Relaxed structures from a DFT study of P on Ge's site next to a vacancy of Ge in Ge (Fd-3m); at the measured lattice

They can include metastable forms, forms that only their symmetry keeps from distorting, and reference structures, such as a clean host or a free molecule. Many lattices were held, and may come from another functional. Learned potentials proposed many of the starting structures, and made any amorphous part.

A supercell with the defect (214 Ge and 1 P atoms, charge -1), relaxed in r2SCAN:
215
Lattice="-16.9712 0.0001 0 -0.0001 16.9732 0 0 0 -16.9735" pbc="T T T"
Ge -10.597 0.696 -16.252
Ge -13.432 3.518 -16.27
Ge -2.112 3.521 -16.255
Ge -16.258 6.35 -16.285
Ge -10.598 6.359 -16.262
Ge -4.941 6.364 -16.25
Ge -13.424 9.192 -16.278
Ge -7.767 9.2 -16.258
Ge -2.111 9.207 -16.251
Ge -16.256 12.027 -16.267
Ge -10.593 12.03 -16.265
Ge -13.443 14.858 -16.26
Ge -16.266 0.704 -16.249
Ge -4.93 0.685 -16.234
Ge -7.77 3.53 -16.25
Ge -4.927 12.038 -16.236
Ge -7.721 14.848 -16.207
Ge -2.109 14.844 -16.234
Ge -14.839 4.945 -14.862
Ge -12.005 7.782 -14.853
Ge -0.7 7.757 -14.869
Ge -14.837 10.601 -14.865
Ge -12.015 13.442 -14.859
Ge -12.019 2.108 -14.843
Ge -6.349 2.111 -14.84
Ge -0.716 2.104 -14.825
Ge -9.183 4.947 -14.84
Ge -3.532 4.93 -14.84
Ge -6.352 7.785 -14.841
Ge -9.174 10.62 -14.846
Ge -3.513 10.631 -14.818
Ge -0.666 13.442 -14.827
Ge -14.868 16.25 -14.834
Ge -9.165 16.262 -14.825
Ge -3.49 16.271 -14.793
Ge -6.256 13.458 -14.747
Ge -16.237 9.15 -13.465
Ge -2.024 0.635 -13.352
Ge -13.453 0.704 -13.436
Ge -7.729 0.688 -13.4
Ge -16.254 3.53 -13.448
Ge -10.595 3.519 -13.432
Ge -4.934 3.502 -13.405
Ge -13.416 6.35 -13.443
Ge -7.766 6.364 -13.426
Ge -2.116 6.354 -13.436
Ge -10.592 9.201 -13.433
Ge -4.937 9.203 -13.424
Ge -13.437 12.028 -13.445
Ge -7.749 12.034 -13.422
Ge -2.085 12.046 -13.386
Ge -16.327 14.924 -13.375
Ge -10.605 14.85 -13.428
Ge -4.75 14.828 -13.253
Ge -0.665 10.562 -12.064
Ge -14.877 13.442 -12.062
Ge -14.879 2.102 -12.014
Ge -9.178 2.104 -12.014
Ge -3.5 2.067 -12.006
Ge -12.012 4.936 -12.02
Ge -6.354 4.939 -12.017
Ge -0.702 4.935 -12.028
Ge -14.832 7.757 -12.031
Ge -9.178 7.789 -12.016
Ge -3.523 7.775 -12.018
Ge -12.017 10.617 -12.03
Ge -6.329 10.633 -12.005
Ge -9.178 13.445 -12.017
Ge -12.038 16.259 -12.024
Ge -6.285 16.251 -11.966
Ge -0.958 15.977 -11.778
Ge -3.168 13.511 -11.712
Ge -16.352 0.633 -10.706
Ge -10.614 0.693 -10.61
Ge -13.448 3.52 -10.618
Ge -7.78 3.533 -10.598
Ge -2.125 3.528 -10.606
Ge -16.265 6.354 -10.614
Ge -10.611 6.374 -10.612
Ge -4.95 6.364 -10.604
Ge -13.45 9.207 -10.618
Ge -7.761 9.209 -10.604
Ge -2.116 9.206 -10.613
Ge -16.315 12.046 -10.64
Ge -10.605 12.031 -10.609
Ge -4.868 12.061 -10.619
Ge -13.468 14.843 -10.621
Ge -7.759 14.85 -10.599
Ge -4.904 0.694 -10.495
Ge -1.022 13.509 -9.559
Ge -12.037 2.108 -9.2
Ge -6.366 2.136 -9.163
Ge -0.726 2.067 -9.23
Ge -14.862 4.93 -9.198
Ge -9.209 4.949 -9.189
Ge -3.536 4.949 -9.193
Ge -12.03 7.793 -9.198
Ge -6.375 7.769 -9.19
Ge -0.711 7.775 -9.206
Ge -14.882 10.63 -9.216
Ge -9.177 10.63 -9.195
Ge -3.555 10.586 -9.174
Ge -12.034 13.447 -9.209
Ge -6.306 13.463 -9.203
P -3.482 16.223 -9.249
Ge -14.911 16.27 -9.241
Ge -9.187 16.265 -9.196
Ge -16.449 14.827 -7.979
Ge -2.109 12.058 -7.859
Ge -13.47 0.685 -7.8
Ge -7.795 0.718 -7.768
Ge -2.236 0.694 -7.826
Ge -16.297 3.501 -7.796
Ge -10.628 3.53 -7.782
Ge -4.97 3.567 -7.76
Ge -13.451 6.363 -7.789
Ge -7.8 6.368 -7.774
Ge -2.125 6.364 -7.779
Ge -16.277 9.203 -7.792
Ge -10.611 9.214 -7.785
Ge -4.959 9.168 -7.771
Ge -13.466 12.038 -7.802
Ge -7.747 12.051 -7.787
Ge -10.615 14.851 -7.788
Ge -4.911 14.963 -7.818
Ge -14.956 13.458 -6.474
Ge -14.863 2.111 -6.381
Ge -9.212 2.125 -6.359
Ge -3.567 2.136 -6.363
Ge -0.713 4.939 -6.375
Ge -12.037 4.951 -6.371
Ge -14.861 7.784 -6.378
Ge -9.203 7.795 -6.363
Ge -3.54 7.769 -6.354
Ge -12.037 10.626 -6.378
Ge -6.358 10.614 -6.371
Ge -0.725 10.631 -6.397
Ge -9.186 13.447 -6.375
Ge -3.526 13.463 -6.423
Ge -12.039 16.262 -6.38
Ge -6.366 16.289 -6.363
Ge -0.765 16.251 -6.445
Ge -6.382 4.97 -6.347
Ge -16.301 0.688 -5
Ge -13.452 3.53 -4.959
Ge -16.275 6.364 -4.964
Ge -10.618 6.368 -4.955
Ge -13.444 9.2 -4.963
Ge -2.127 9.208 -4.967
Ge -16.279 12.033 -4.979
Ge -10.61 12.035 -4.963
Ge -4.943 12.051 -4.982
Ge -13.495 14.848 -5.009
Ge -7.774 14.859 -4.955
Ge -2.131 14.85 -4.969
Ge -10.626 0.703 -4.949
Ge -4.962 0.718 -4.934
Ge -7.791 3.537 -4.938
Ge -2.132 3.533 -4.949
Ge -4.956 6.368 -4.93
Ge -7.782 9.21 -4.947
Ge -0.716 2.104 -3.551
Ge -0.714 7.788 -3.552
Ge -14.855 10.619 -3.555
Ge -3.535 10.629 -3.552
Ge -12.042 13.445 -3.566
Ge -0.712 13.444 -3.551
Ge -14.877 16.262 -3.564
Ge -12.036 2.119 -3.537
Ge -6.371 2.125 -3.517
Ge -14.862 4.947 -3.546
Ge -3.541 4.949 -3.52
Ge -9.201 4.957 -3.528
Ge -12.028 7.785 -3.543
Ge -6.366 7.795 -3.526
Ge -9.195 10.624 -3.534
Ge -6.354 13.446 -3.543
Ge -9.192 16.268 -3.538
Ge -3.534 16.265 -3.541
Ge -13.45 0.696 -2.132
Ge -7.78 0.703 -2.103
Ge -2.12 0.693 -2.114
Ge -16.27 3.519 -2.134
Ge -10.613 3.53 -2.116
Ge -4.948 3.53 -2.101
Ge -13.44 6.359 -2.131
Ge -7.774 6.368 -2.11
Ge -2.118 6.374 -2.118
Ge -16.268 9.2 -2.137
Ge -10.603 9.197 -2.125
Ge -4.945 9.214 -2.117
Ge -13.436 12.03 -2.136
Ge -7.767 12.035 -2.118
Ge -2.121 12.031 -2.124
Ge -16.274 14.85 -2.124
Ge -10.605 14.856 -2.123
Ge -4.942 14.851 -2.114
Ge -14.859 2.108 -0.71
Ge -9.192 2.119 -0.692
Ge -3.53 2.108 -0.692
Ge -12.023 4.948 -0.705
Ge -0.711 4.936 -0.717
Ge -6.358 4.951 -0.692
Ge -14.849 7.782 -0.723
Ge -9.186 7.785 -0.701
Ge -3.532 7.793 -0.698
Ge -12.012 10.616 -0.716
Ge -6.352 10.626 -0.691
Ge -0.7 10.616 -0.712
Ge -14.843 13.442 -0.715
Ge -9.163 13.445 -0.687
Ge -3.52 13.447 -0.695
Ge -12.022 16.262 -0.707
Ge -6.35 16.262 -0.69
Ge -0.706 16.26 -0.691
